Relaxed structures from a DFT study of Si substituting for Al at the (211) twin boundary in θ-CuAl2

They can include metastable forms and reference structures, such as a clean host or a free molecule. Learned potentials proposed many of the starting structures, and made any amorphous part.

A periodic cell (Al95Cu48Si), relaxed in r2SCAN with the first 24 atoms held:
144
Lattice="6.8402 -4.8015 0 1.689 9.603 0 0 0 28.1067" pbc="T T T"
Cu 1.464 2.077 0.713
Cu 2.308 6.878 0.713
Al 4.456 -0.753 1.02
Al 5.3 4.048 1.02
Al 5.98 -3.622 1.318
Al 6.825 1.18 1.318
Al 1.536 -0.371 1.495
Al 2.381 4.43 1.495
Al 3.8 1.877 1.702
Al 4.644 6.678 1.702
Cu 6.787 -1.255 1.821
Cu 7.631 3.546 1.821
Cu 1.587 2.341 26.371
Cu 2.431 7.142 26.371
Al 5.429 0.671 26.752
Al 6.273 5.473 26.752
Al 0.71 0.084 27.033
Al 1.554 4.885 27.033
Al 2.979 -1.721 27.088
Al 3.823 3.08 27.088
Al 6.177 -1.979 27.387
Al 7.022 2.823 27.387
Cu 3.087 0.707 27.653
Cu 3.932 5.509 27.653
Cu 5.324 0.289 3.06
Cu 6.168 5.089 3.06
Al 1.452 2.046 3.265
Al 2.297 6.847 3.266
Al 5.309 -2.196 3.709
Al 3 -0.583 3.679
Al 6.155 2.605 3.713
Al 3.845 4.219 3.679
Al 7.633 -0.098 4.013
Al 8.477 4.702 4.011
Cu 3.802 1.748 4.243
Cu 4.646 6.548 4.243
Cu 2.288 3.201 5.405
Cu 3.133 7.999 5.409
Al 5.295 0.213 5.617
Al 6.137 5.008 5.615
Al 6.792 -2.449 5.934
Al 7.636 2.352 5.939
Al 2.304 0.735 6.059
Al 3.152 5.533 6.07
Al 3.803 -1.909 6.353
Al 4.643 2.895 6.36
Cu 7.641 -0.124 6.571
Cu 8.482 4.678 6.567
Cu 5.29 -3.459 7.734
Cu 6.138 1.35 7.741
Al 2.287 3.129 7.968
Al 3.128 7.926 7.963
Al 6.113 -1.128 8.34
Al 3.788 0.489 8.288
Al 4.631 5.289 8.311
Al 6.968 3.672 8.359
Al 0.801 0.994 8.698
Al 1.646 5.793 8.706
Cu 3.784 -1.98 8.899
Cu 4.622 2.825 8.909
Cu 2.292 -0.539 10.105
Cu 3.136 4.256 10.152
Al 5.288 -3.499 10.27
Al 6.112 1.293 10.272
Al 0.778 3.382 10.526
Al 1.648 8.192 10.556
Al 3.166 1.776 10.737
Al 4.022 6.61 10.754
Al 4.62 -0.817 11.036
Al 5.472 4 11.023
Cu 0.8 0.91 11.267
Cu 1.631 5.704 11.261
Cu 6.127 -2.344 12.322
Cu 6.944 2.461 12.315
Al 2.252 -0.656 12.7
Si 3.11 4.155 12.667
Al 6.923 -0.062 12.937
Al 4.692 1.716 13.008
Al 7.807 4.72 12.967
Al 5.575 6.546 13.041
Al 1.604 2.095 13.274
Al 2.364 6.744 13.33
Cu 4.593 -0.704 13.601
Cu 5.385 4.097 13.567
Cu 6.247 -2.051 14.754
Cu 7.067 2.765 14.752
Al 3.227 0.775 15.058
Al 4.083 5.564 15.072
Al 2.559 8.447 15.341
Al 6.143 0.411 15.525
Al 1.658 3.649 15.456
Al 7.008 5.201 15.534
Al 3.904 -1.858 15.756
Al 4.738 2.939 15.76
Cu 0.913 1.28 15.877
Cu 1.753 6.087 15.863
Cu 2.37 -0.269 17.101
Cu 3.222 4.542 17.115
Al 6.25 -2.016 17.318
Al 7.087 2.781 17.308
Al 4.699 0.602 17.725
Al 5.544 5.404 17.724
Al 2.389 2.211 17.776
Al 3.226 7.026 17.755
Al 0.063 0.111 18.064
Al 0.906 4.927 18.062
Cu 3.896 -1.726 18.289
Cu 4.738 3.074 18.294
Cu 5.409 -3.183 19.454
Cu 6.253 1.619 19.458
Al 2.398 -0.197 19.662
Al 3.243 4.606 19.668
Al 0.907 2.463 19.99
Al 1.751 7.267 19.988
Al 5.391 -0.716 20.109
Al 6.236 4.085 20.108
Al 3.896 1.92 20.407
Al 4.741 6.725 20.404
Cu 0.058 0.136 20.62
Cu 0.904 4.938 20.617
Cu 2.405 3.465 21.79
Cu 3.251 8.265 21.789
Al 5.41 -3.118 22.016
Al 6.255 1.683 22.018
Al 3.909 -0.484 22.353
Al 1.575 1.136 22.403
Al 4.754 4.317 22.352
Al 2.418 5.939 22.405
Al 6.899 -0.987 22.755
Al 7.744 3.814 22.754
Cu 3.912 1.986 22.959
Cu 4.757 6.786 22.957
Cu 5.402 0.544 24.167
Cu 6.247 5.346 24.167
Al 2.413 3.508 24.324
Al 3.259 8.309 24.324
Al 6.899 -3.389 24.604
Al 7.742 1.413 24.605
Al 4.526 -1.784 24.812
Al 5.37 3.016 24.814
Al 3.072 0.808 25.087
Al 3.916 5.609 25.088
Cu 6.906 -0.907 25.311
Cu 7.751 3.895 25.31

A periodic cell (Al95Cu48Si), relaxed in r2SCAN with the first 24 atoms held:
144
Lattice="6.8402 -4.8015 0 1.689 9.603 0 0 0 28.1067" pbc="T T T"
Cu 1.464 2.077 0.713
Cu 2.308 6.878 0.713
Al 4.456 -0.753 1.02
Al 5.3 4.048 1.02
Al 5.98 -3.622 1.318
Al 6.825 1.18 1.318
Al 1.536 -0.371 1.495
Al 2.381 4.43 1.495
Al 3.8 1.877 1.702
Al 4.644 6.678 1.702
Cu 6.787 -1.255 1.821
Cu 7.631 3.546 1.821
Cu 1.587 2.341 26.371
Cu 2.431 7.142 26.371
Al 5.429 0.671 26.752
Al 6.273 5.473 26.752
Al 0.71 0.084 27.033
Al 1.554 4.885 27.033
Al 2.979 -1.721 27.088
Al 3.823 3.08 27.088
Al 6.177 -1.979 27.387
Al 7.022 2.823 27.387
Cu 3.087 0.707 27.653
Cu 3.932 5.509 27.653
Cu 5.328 0.298 3.057
Cu 6.174 5.1 3.059
Al 1.46 2.062 3.268
Al 2.305 6.865 3.269
Al 5.316 -2.184 3.711
Al 3.009 -0.561 3.677
Al 6.163 2.616 3.712
Al 3.853 4.24 3.677
Al 7.639 -0.082 4.006
Al 8.486 4.72 4.007
Cu 3.812 1.769 4.24
Cu 4.657 6.571 4.243
Cu 2.305 3.23 5.407
Cu 3.151 8.034 5.409
Al 5.31 0.241 5.615
Al 6.159 5.046 5.62
Al 6.808 -2.409 5.934
Al 7.656 2.394 5.934
Al 2.328 0.765 6.066
Al 3.168 5.567 6.062
Al 4.666 2.925 6.346
Al 3.82 -1.875 6.355
Cu 7.657 -0.084 6.56
Cu 8.507 4.724 6.566
Cu 5.321 -3.406 7.741
Cu 6.163 1.393 7.732
Al 2.313 3.181 7.962
Al 3.162 7.993 7.971
Al 3.82 0.542 8.303
Al 4.665 5.349 8.294
Al 6.153 -1.081 8.362
Al 6.998 3.721 8.354
Al 0.829 1.047 8.713
Al 1.675 5.857 8.678
Cu 3.814 -1.927 8.91
Cu 4.659 2.876 8.895
Cu 2.33 -0.474 10.125
Cu 3.171 4.33 10.094
Al 5.333 -3.434 10.284
Al 6.15 1.354 10.265
Al 0.845 3.455 10.551
Al 1.681 8.289 10.56
Al 3.206 1.857 10.755
Al 4.053 6.653 10.759
Al 4.664 -0.749 11.031
Al 5.507 4.071 11.011
Cu 1.666 5.799 11.221
Cu 0.849 0.991 11.298
Cu 6.168 -2.258 12.329
Cu 6.976 2.548 12.287
Al 3.164 4.232 12.647
Al 2.3 -0.588 12.711
Al 6.996 0.037 12.943
Al 7.892 4.799 13.033
Al 5.612 6.563 13.036
Al 4.718 1.784 13.051
Al 2.402 6.839 13.302
Al 1.595 2.149 13.405
Cu 4.646 -0.67 13.598
Cu 5.485 4.133 13.596
Cu 7.054 2.655 14.736
Cu 6.152 -2.169 14.775
Al 3.239 0.734 15.085
Al 4.096 5.573 15.07
Al 2.512 8.361 15.417
Al 6.095 0.337 15.532
Al 6.956 5.111 15.578
Al 4.742 2.926 15.736
Si 1.415 3.547 15.651
Al 3.863 -1.878 15.76
Cu 1.712 5.952 15.808
Cu 0.867 1.192 15.874
Cu 2.334 -0.325 17.118
Cu 3.158 4.436 17.052
Al 6.18 -2.104 17.34
Al 7.055 2.681 17.293
Al 4.662 0.537 17.725
Al 5.482 5.338 17.744
Al 2.334 2.142 17.786
Al 3.176 6.934 17.751
Al 0.02 0.028 18.075
Al 0.855 4.855 18.087
Cu 3.848 -1.793 18.305
Cu 4.695 3.009 18.277
Cu 5.373 -3.249 19.468
Cu 6.212 1.564 19.459
Al 3.199 4.541 19.641
Al 2.373 -0.247 19.677
Al 0.873 2.411 19.998
Al 1.719 7.213 19.989
Al 5.358 -0.778 20.12
Al 6.197 4.024 20.109
Al 3.865 1.873 20.415
Al 4.703 6.656 20.412
Cu 0.028 0.079 20.626
Cu 0.869 4.892 20.626
Cu 2.381 3.424 21.788
Cu 3.227 8.216 21.79
Al 5.391 -3.159 22.018
Al 6.228 1.647 22.017
Al 3.886 -0.515 22.36
Al 1.556 1.093 22.402
Al 4.732 4.284 22.355
Al 2.397 5.895 22.407
Al 6.878 -1.023 22.761
Al 7.723 3.774 22.761
Cu 3.892 1.955 22.964
Cu 4.74 6.753 22.962
Cu 5.39 0.521 24.17
Cu 6.235 5.321 24.169
Al 2.404 3.493 24.318
Al 3.25 8.292 24.32
Al 6.89 -3.402 24.607
Al 7.732 1.401 24.61
Al 4.517 -1.807 24.812
Al 5.36 2.996 24.812
Al 3.061 0.791 25.093
Al 3.906 5.591 25.093
Cu 6.901 -0.918 25.311
Cu 7.746 3.884 25.311

A periodic cell (Al95Cu48Si), relaxed in r2SCAN with the first 24 atoms held:
144
Lattice="6.8402 -4.8015 0 1.689 9.603 0 0 0 28.1067" pbc="T T T"
Cu 1.464 2.077 0.713
Cu 2.308 6.878 0.713
Al 4.456 -0.753 1.02
Al 5.3 4.048 1.02
Al 5.98 -3.622 1.318
Al 6.825 1.18 1.318
Al 1.536 -0.371 1.495
Al 2.381 4.43 1.495
Al 3.8 1.877 1.702
Al 4.644 6.678 1.702
Cu 6.787 -1.255 1.821
Cu 7.631 3.546 1.821
Cu 1.587 2.341 26.371
Cu 2.431 7.142 26.371
Al 5.429 0.671 26.752
Al 6.273 5.473 26.752
Al 0.71 0.084 27.033
Al 1.554 4.885 27.033
Al 2.979 -1.721 27.088
Al 3.823 3.08 27.088
Al 6.177 -1.979 27.387
Al 7.022 2.823 27.387
Cu 3.087 0.707 27.653
Cu 3.932 5.509 27.653
Cu 5.322 0.286 3.06
Cu 6.166 5.087 3.059
Al 1.451 2.04 3.263
Al 2.294 6.841 3.265
Al 5.306 -2.2 3.71
Al 2.997 -0.589 3.68
Al 6.151 2.602 3.71
Al 3.841 4.212 3.68
Al 7.631 -0.105 4.013
Al 8.474 4.699 4.011
Cu 3.799 1.739 4.243
Cu 4.641 6.542 4.243
Cu 2.284 3.187 5.406
Cu 3.128 7.993 5.409
Al 5.289 0.198 5.613
Al 6.13 4.997 5.612
Al 6.787 -2.461 5.936
Al 7.631 2.338 5.937
Al 2.301 0.725 6.069
Al 3.143 5.521 6.062
Al 3.795 -1.918 6.354
Al 4.638 2.88 6.36
Cu 7.632 -0.139 6.566
Cu 8.473 4.665 6.565
Cu 5.28 -3.473 7.731
Cu 6.13 1.331 7.73
Al 2.278 3.109 7.965
Al 3.112 7.911 7.964
Al 3.782 0.472 8.308
Al 4.619 5.264 8.296
Al 6.113 -1.15 8.352
Al 6.96 3.656 8.356
Al 0.789 0.981 8.699
Al 1.639 5.772 8.702
Cu 3.762 -2.004 8.895
Cu 4.621 2.796 8.915
Cu 2.276 -0.559 10.11
Cu 3.124 4.226 10.126
Al 5.277 -3.512 10.262
Al 6.117 1.258 10.256
Al 0.787 3.358 10.563
Al 1.617 8.156 10.564
Al 3.178 1.753 10.791
Al 3.98 6.569 10.751
Al 4.613 -0.856 11.006
Al 5.468 4.004 11.012
Cu 0.778 0.883 11.264
Cu 1.609 5.687 11.258
Cu 6.072 -2.375 12.331
Cu 6.883 2.404 12.343
Al 2.218 -0.716 12.69
Al 3.075 4.105 12.696
Si 4.707 1.626 12.858
Al 7.766 4.677 12.937
Al 6.951 -0.109 12.964
Al 5.527 6.494 13.006
Al 1.448 1.959 13.351
Al 2.316 6.75 13.352
Cu 4.58 -0.685 13.561
Cu 5.394 4.005 13.577
Cu 6.254 -1.981 14.772
Cu 7.129 2.812 14.798
Al 3.283 0.824 15.009
Al 4.105 5.549 15.059
Al 1.783 3.668 15.332
Al 2.602 8.488 15.332
Al 7.046 5.244 15.528
Al 6.232 0.434 15.58
Al 3.897 -1.842 15.723
Al 4.787 2.943 15.788
Cu 0.943 1.325 15.873
Cu 1.799 6.114 15.889
Cu 2.405 -0.234 17.086
Cu 3.245 4.56 17.123
Al 6.259 -1.989 17.311
Al 7.129 2.818 17.344
Al 4.706 0.634 17.729
Al 5.571 5.42 17.718
Al 2.412 2.246 17.753
Al 3.257 7.055 17.758
Al 0.096 0.157 18.053
Al 0.932 4.942 18.064
Cu 3.911 -1.706 18.275
Cu 4.76 3.098 18.309
Cu 5.423 -3.158 19.452
Cu 6.268 1.636 19.467
Al 2.414 -0.178 19.656
Al 3.262 4.627 19.676
Al 0.921 2.482 19.982
Al 1.764 7.284 19.989
Al 5.4 -0.696 20.108
Al 6.255 4.107 20.113
Al 3.909 1.938 20.409
Al 4.757 6.751 20.401
Cu 0.074 0.158 20.613
Cu 0.915 4.953 20.617
Cu 2.413 3.479 21.79
Cu 3.259 8.283 21.788
Al 5.42 -3.102 22.016
Al 6.266 1.696 22.023
Al 3.917 -0.474 22.352
Al 1.579 1.152 22.406
Al 4.761 4.329 22.352
Al 2.424 5.955 22.405
Al 6.907 -0.974 22.756
Al 7.753 3.83 22.751
Cu 3.918 1.996 22.957
Cu 4.762 6.798 22.955
Cu 5.406 0.552 24.168
Cu 6.25 5.353 24.166
Al 2.415 3.513 24.326
Al 3.261 8.314 24.325
Al 6.9 -3.383 24.604
Al 7.745 1.417 24.603
Al 4.529 -1.777 24.812
Al 5.372 3.024 24.814
Al 3.075 0.815 25.085
Al 3.919 5.616 25.085
Cu 6.908 -0.903 25.312
Cu 7.752 3.898 25.31

A periodic cell (Al95Cu48Si), relaxed in r2SCAN with the first 24 atoms held:
144
Lattice="6.8402 -4.8015 0 1.689 9.603 0 0 0 28.1067" pbc="T T T"
Cu 1.464 2.077 0.713
Cu 2.308 6.878 0.713
Al 4.456 -0.753 1.02
Al 5.3 4.048 1.02
Al 5.98 -3.622 1.318
Al 6.825 1.18 1.318
Al 1.536 -0.371 1.495
Al 2.381 4.43 1.495
Al 3.8 1.877 1.702
Al 4.644 6.678 1.702
Cu 6.787 -1.255 1.821
Cu 7.631 3.546 1.821
Cu 1.587 2.341 26.371
Cu 2.431 7.142 26.371
Al 5.429 0.671 26.752
Al 6.273 5.473 26.752
Al 0.71 0.084 27.033
Al 1.554 4.885 27.033
Al 2.979 -1.721 27.088
Al 3.823 3.08 27.088
Al 6.177 -1.979 27.387
Al 7.022 2.823 27.387
Cu 3.087 0.707 27.653
Cu 3.932 5.509 27.653
Cu 5.322 0.291 3.059
Cu 6.166 5.092 3.056
Al 1.451 2.048 3.264
Al 2.294 6.847 3.264
Al 5.307 -2.195 3.706
Al 2.999 -0.58 3.677
Al 6.15 2.608 3.709
Al 3.842 4.221 3.678
Al 7.631 -0.097 4.008
Al 8.473 4.708 4.008
Cu 3.798 1.749 4.242
Cu 4.644 6.552 4.24
Cu 2.286 3.203 5.408
Cu 3.127 8.007 5.4
Al 5.287 0.212 5.616
Al 6.133 5.017 5.61
Al 6.787 -2.441 5.932
Al 7.632 2.36 5.936
Al 2.3 0.737 6.06
Al 3.139 5.542 6.053
Al 3.79 -1.901 6.352
Al 4.639 2.899 6.351
Cu 7.632 -0.118 6.563
Cu 8.476 4.689 6.558
Cu 5.279 -3.445 7.726
Cu 6.125 1.352 7.73
Al 2.269 3.132 7.966
Al 3.118 7.941 7.955
Al 6.109 -1.115 8.349
Al 3.772 0.502 8.3
Al 6.967 3.671 8.343
Al 4.613 5.303 8.286
Al 0.78 1.002 8.706
Al 1.633 5.802 8.694
Cu 3.758 -1.961 8.904
Cu 4.617 2.828 8.897
Cu 2.267 -0.516 10.123
Cu 3.11 4.272 10.11
Al 5.242 -3.441 10.215
Al 6.122 1.312 10.274
Al 1.648 8.172 10.512
Al 0.765 3.41 10.565
Al 3.138 1.801 10.759
Al 3.975 6.614 10.765
Al 4.598 -0.776 11.043
Al 5.406 3.979 10.987
Cu 0.753 0.915 11.286
Cu 1.611 5.722 11.273
Cu 6.065 -2.33 12.34
Cu 6.965 2.503 12.329
Si 7.366 4.871 12.427
Al 2.251 -0.624 12.717
Al 3.102 4.139 12.702
Al 6.978 -0.057 13.006
Al 4.714 1.728 13.023
Al 5.442 6.603 13.051
Al 2.395 6.781 13.35
Al 1.494 1.99 13.352
Cu 4.608 -0.691 13.61
Cu 5.458 4.097 13.606
Cu 6.271 -2.013 14.791
Cu 7.082 2.68 14.78
Al 3.249 0.767 15.084
Al 4.104 5.542 15.098
Al 1.754 3.628 15.384
Al 7.075 5.18 15.403
Al 2.562 8.427 15.383
Al 6.181 0.381 15.587
Al 3.926 -1.875 15.762
Al 4.767 2.923 15.764
Cu 0.918 1.259 15.874
Cu 1.78 6.056 15.904
Cu 2.389 -0.287 17.118
Cu 3.249 4.513 17.131
Al 6.268 -2.036 17.332
Al 7.111 2.768 17.324
Al 5.618 5.377 17.669
Al 4.702 0.586 17.753
Al 2.399 2.198 17.767
Al 3.263 6.996 17.766
Al 0.076 0.101 18.064
Al 0.933 4.902 18.081
Cu 3.913 -1.753 18.297
Cu 4.762 3.062 18.302
Cu 5.421 -3.201 19.465
Cu 6.269 1.606 19.467
Al 2.413 -0.212 19.668
Al 3.265 4.594 19.678
Al 0.919 2.452 19.993
Al 1.769 7.251 19.992
Al 5.406 -0.734 20.117
Al 6.251 4.075 20.11
Al 3.91 1.912 20.414
Al 4.755 6.712 20.411
Cu 0.073 0.124 20.622
Cu 0.916 4.927 20.628
Cu 2.413 3.453 21.795
Cu 3.261 8.257 21.793
Al 5.42 -3.127 22.021
Al 6.266 1.676 22.022
Al 3.918 -0.491 22.353
Al 1.581 1.127 22.412
Al 4.761 4.312 22.354
Al 2.427 5.931 22.411
Al 6.906 -0.994 22.76
Al 7.752 3.809 22.757
Cu 3.92 1.979 22.962
Cu 4.764 6.782 22.963
Cu 5.405 0.54 24.17
Cu 6.251 5.341 24.169
Al 2.418 3.505 24.327
Al 3.263 8.305 24.326
Al 6.901 -3.392 24.607
Al 7.745 1.411 24.604
Al 4.528 -1.788 24.818
Al 5.374 3.014 24.818
Al 3.073 0.806 25.089
Al 3.919 5.609 25.089
Cu 6.908 -0.908 25.312
Cu 7.753 3.893 25.311

A periodic cell (Al95Cu48Si), relaxed in r2SCAN with the first 24 atoms held:
144
Lattice="6.8402 -4.8015 0 1.689 9.603 0 0 0 28.1067" pbc="T T T"
Cu 1.464 2.077 0.713
Cu 2.308 6.878 0.713
Al 4.456 -0.753 1.02
Al 5.3 4.048 1.02
Al 5.98 -3.622 1.318
Al 6.825 1.18 1.318
Al 1.536 -0.371 1.495
Al 2.381 4.43 1.495
Al 3.8 1.877 1.702
Al 4.644 6.678 1.702
Cu 6.787 -1.255 1.821
Cu 7.631 3.546 1.821
Cu 1.587 2.341 26.371
Cu 2.431 7.142 26.371
Al 5.429 0.671 26.752
Al 6.273 5.473 26.752
Al 0.71 0.084 27.033
Al 1.554 4.885 27.033
Al 2.979 -1.721 27.088
Al 3.823 3.08 27.088
Al 6.177 -1.979 27.387
Al 7.022 2.823 27.387
Cu 3.087 0.707 27.653
Cu 3.932 5.509 27.653
Cu 5.322 0.286 3.058
Cu 6.167 5.087 3.059
Al 1.45 2.042 3.263
Al 2.296 6.844 3.265
Al 5.307 -2.199 3.711
Al 2.998 -0.588 3.68
Al 6.152 2.602 3.71
Al 3.844 4.214 3.676
Al 7.629 -0.099 4.009
Al 8.476 4.698 4.012
Cu 3.801 1.742 4.243
Cu 4.645 6.542 4.243
Cu 2.283 3.197 5.397
Cu 3.134 7.994 5.412
Al 5.29 0.205 5.615
Al 6.129 4.996 5.616
Al 6.79 -2.459 5.932
Al 7.632 2.344 5.934
Al 2.303 0.729 6.063
Al 3.149 5.526 6.062
Al 3.8 -1.915 6.354
Al 4.636 2.878 6.363
Cu 7.631 -0.129 6.561
Cu 8.475 4.667 6.56
Cu 5.281 -3.467 7.733
Cu 6.138 1.333 7.74
Al 2.276 3.125 7.942
Al 3.131 7.928 7.969
Al 3.782 0.489 8.307
Al 4.626 5.272 8.303
Al 6.13 -1.144 8.364
Al 6.968 3.66 8.36
Al 0.788 0.986 8.68
Al 1.661 5.78 8.7
Cu 3.781 -1.989 8.907
Cu 4.62 2.792 8.925
Cu 2.315 -0.523 10.115
Cu 3.144 4.221 10.132
Al 5.309 -3.502 10.266
Al 6.156 1.27 10.257
Al 0.835 3.352 10.555
Al 1.653 8.182 10.555
Si 3.151 1.782 10.692
Al 4.016 6.58 10.76
Al 4.647 -0.844 11.026
Al 5.502 4.015 11.019
Cu 0.834 0.903 11.266
Cu 1.648 5.705 11.253
Cu 6.128 -2.37 12.323
Cu 6.913 2.431 12.323
Al 2.257 -0.71 12.708
Al 3.089 4.178 12.726
Al 4.595 1.696 12.825
Al 6.952 -0.089 12.931
Al 7.811 4.696 12.949
Al 5.578 6.511 13.022
Al 1.508 1.988 13.366
Al 2.32 6.776 13.353
Cu 4.602 -0.691 13.574
Cu 5.419 4.058 13.576
Cu 6.245 -2.015 14.766
Cu 7.109 2.797 14.776
Al 3.272 0.795 15.054
Al 4.094 5.571 15.065
Al 1.72 3.679 15.384
Al 2.585 8.477 15.353
Al 6.181 0.44 15.52
Al 7.03 5.226 15.528
Al 3.898 -1.854 15.736
Al 4.761 2.949 15.759
Cu 0.933 1.311 15.879
Cu 1.773 6.115 15.894
Cu 2.393 -0.248 17.104
Cu 3.235 4.555 17.119
Al 6.255 -1.996 17.311
Al 7.103 2.809 17.329
Al 4.717 0.618 17.72
Al 5.561 5.412 17.719
Al 2.407 2.235 17.759
Al 3.247 7.043 17.763
Al 0.084 0.143 18.058
Al 0.921 4.938 18.063
Cu 3.909 -1.716 18.281
Cu 4.751 3.086 18.298
Cu 5.419 -3.168 19.456
Cu 6.264 1.63 19.463
Al 2.411 -0.186 19.663
Al 3.256 4.62 19.671
Al 0.918 2.475 19.987
Al 1.76 7.277 19.991
Al 5.399 -0.704 20.108
Al 6.247 4.098 20.11
Al 3.905 1.933 20.407
Al 4.753 6.74 20.405
Cu 0.068 0.15 20.618
Cu 0.912 4.948 20.62
Cu 2.412 3.474 21.791
Cu 3.257 8.276 21.788
Al 5.417 -3.108 22.018
Al 6.262 1.691 22.021
Al 3.915 -0.478 22.351
Al 1.58 1.146 22.406
Al 4.759 4.325 22.351
Al 2.423 5.949 22.407
Al 6.905 -0.978 22.755
Al 7.751 3.824 22.754
Cu 3.917 1.992 22.957
Cu 4.762 6.794 22.958
Cu 5.405 0.549 24.169
Cu 6.249 5.35 24.167
Al 2.415 3.511 24.325
Al 3.259 8.313 24.325
Al 6.902 -3.387 24.603
Al 7.744 1.415 24.604
Al 4.529 -1.781 24.812
Al 5.372 3.02 24.814
Al 3.074 0.814 25.085
Al 3.917 5.615 25.085
Cu 6.907 -0.905 25.311
Cu 7.752 3.897 25.311

A periodic cell (Al95Cu48Si), relaxed in r2SCAN with the first 24 atoms held:
144
Lattice="6.8402 -4.8015 0 1.689 9.603 0 0 0 28.1067" pbc="T T T"
Cu 1.464 2.077 0.713
Cu 2.308 6.878 0.713
Al 4.456 -0.753 1.02
Al 5.3 4.048 1.02
Al 5.98 -3.622 1.318
Al 6.825 1.18 1.318
Al 1.536 -0.371 1.495
Al 2.381 4.43 1.495
Al 3.8 1.877 1.702
Al 4.644 6.678 1.702
Cu 6.787 -1.255 1.821
Cu 7.631 3.546 1.821
Cu 1.587 2.341 26.371
Cu 2.431 7.142 26.371
Al 5.429 0.671 26.752
Al 6.273 5.473 26.752
Al 0.71 0.084 27.033
Al 1.554 4.885 27.033
Al 2.979 -1.721 27.088
Al 3.823 3.08 27.088
Al 6.177 -1.979 27.387
Al 7.022 2.823 27.387
Cu 3.087 0.707 27.653
Cu 3.932 5.509 27.653
Cu 5.321 0.289 3.06
Cu 6.165 5.091 3.059
Al 1.451 2.047 3.266
Al 2.294 6.849 3.265
Al 5.306 -2.196 3.711
Al 2.997 -0.581 3.679
Al 6.15 2.606 3.71
Al 3.841 4.22 3.682
Al 7.63 -0.095 4.012
Al 8.472 4.705 4.012
Cu 3.798 1.749 4.243
Cu 4.642 6.552 4.243
Cu 2.283 3.202 5.409
Cu 3.127 8.005 5.408
Al 5.288 0.212 5.617
Al 6.132 5.013 5.615
Al 6.784 -2.446 5.938
Al 7.628 2.355 5.939
Al 2.299 0.736 6.063
Al 3.143 5.538 6.061
Al 3.793 -1.908 6.358
Al 4.64 2.896 6.358
Cu 7.631 -0.12 6.568
Cu 8.474 4.681 6.57
Cu 5.282 -3.454 7.739
Cu 6.127 1.35 7.739
Al 2.278 3.133 7.967
Al 3.119 7.931 7.966
Al 3.781 0.491 8.3
Al 4.622 5.292 8.299
Al 6.11 -1.126 8.354
Al 6.957 3.675 8.363
Al 0.791 1.001 8.702
Al 1.633 5.801 8.704
Cu 3.772 -1.981 8.908
Cu 4.618 2.826 8.909
Cu 2.279 -0.54 10.112
Cu 3.126 4.266 10.118
Al 5.269 -3.506 10.273
Al 6.112 1.304 10.276
Al 0.787 3.39 10.548
Al 1.63 8.191 10.561
Al 3.154 1.79 10.754
Al 3.998 6.591 10.761
Al 4.614 -0.804 11.029
Al 5.455 3.992 11.043
Cu 0.782 0.912 11.258
Cu 1.616 5.711 11.261
Cu 6.094 -2.342 12.315
Cu 6.936 2.454 12.343
Al 2.247 -0.673 12.693
Al 3.096 4.135 12.701
Al 6.958 -0.09 12.965
Al 4.689 1.728 13.028
Al 7.806 4.721 12.959
Al 5.548 6.525 13.026
Al 1.501 1.983 13.343
Al 2.341 6.767 13.34
Cu 4.584 -0.698 13.591
Cu 5.437 4.094 13.607
Cu 6.224 -2.048 14.762
Cu 7.089 2.774 14.809
Al 3.229 0.773 15.083
Al 4.074 5.569 15.077
Al 2.615 8.459 15.305
Al 1.687 3.661 15.379
Al 6.133 0.384 15.529
Al 6.983 5.229 15.511
Al 3.885 -1.85 15.759
Al 4.762 2.939 15.774
Cu 0.886 1.275 15.891
Cu 1.745 6.108 15.913
Cu 2.336 -0.271 17.12
Cu 3.215 4.53 17.113
Al 6.243 -2.032 17.324
Si 7.087 2.79 17.3
Al 4.672 0.584 17.727
Al 5.54 5.422 17.72
Al 2.39 2.219 17.753
Al 3.246 7.013 17.775
Al 8.511 4.805 18.042
Al 0.9 4.948 18.051
Cu 3.894 -1.727 18.296
Cu 4.774 3.078 18.276
Cu 5.417 -3.198 19.449
Cu 6.271 1.635 19.435
Al 2.388 -0.2 19.659
Al 3.247 4.606 19.66
Al 0.913 2.461 19.98
Al 1.77 7.255 20.019
Al 5.4 -0.719 20.098
Al 6.229 4.093 20.142
Al 3.907 1.919 20.397
Al 4.75 6.724 20.414
Cu 0.063 0.125 20.608
Cu 0.902 4.94 20.609
Cu 2.41 3.462 21.775
Cu 3.263 8.269 21.798
Al 5.418 -3.123 22.015
Al 6.262 1.683 22.014
Al 3.92 -0.483 22.345
Al 1.575 1.138 22.4
Al 4.745 4.32 22.369
Al 2.424 5.935 22.409
Al 6.904 -0.988 22.747
Al 7.753 3.815 22.756
Cu 3.917 1.984 22.951
Cu 4.765 6.789 22.965
Cu 5.405 0.543 24.165
Cu 6.251 5.346 24.171
Al 2.415 3.507 24.317
Al 3.264 8.309 24.329
Al 6.904 -3.391 24.602
Al 7.746 1.41 24.602
Al 4.531 -1.784 24.816
Al 5.37 3.015 24.813
Al 3.074 0.812 25.085
Al 3.918 5.609 25.088
Cu 6.908 -0.908 25.308
Cu 7.753 3.893 25.309
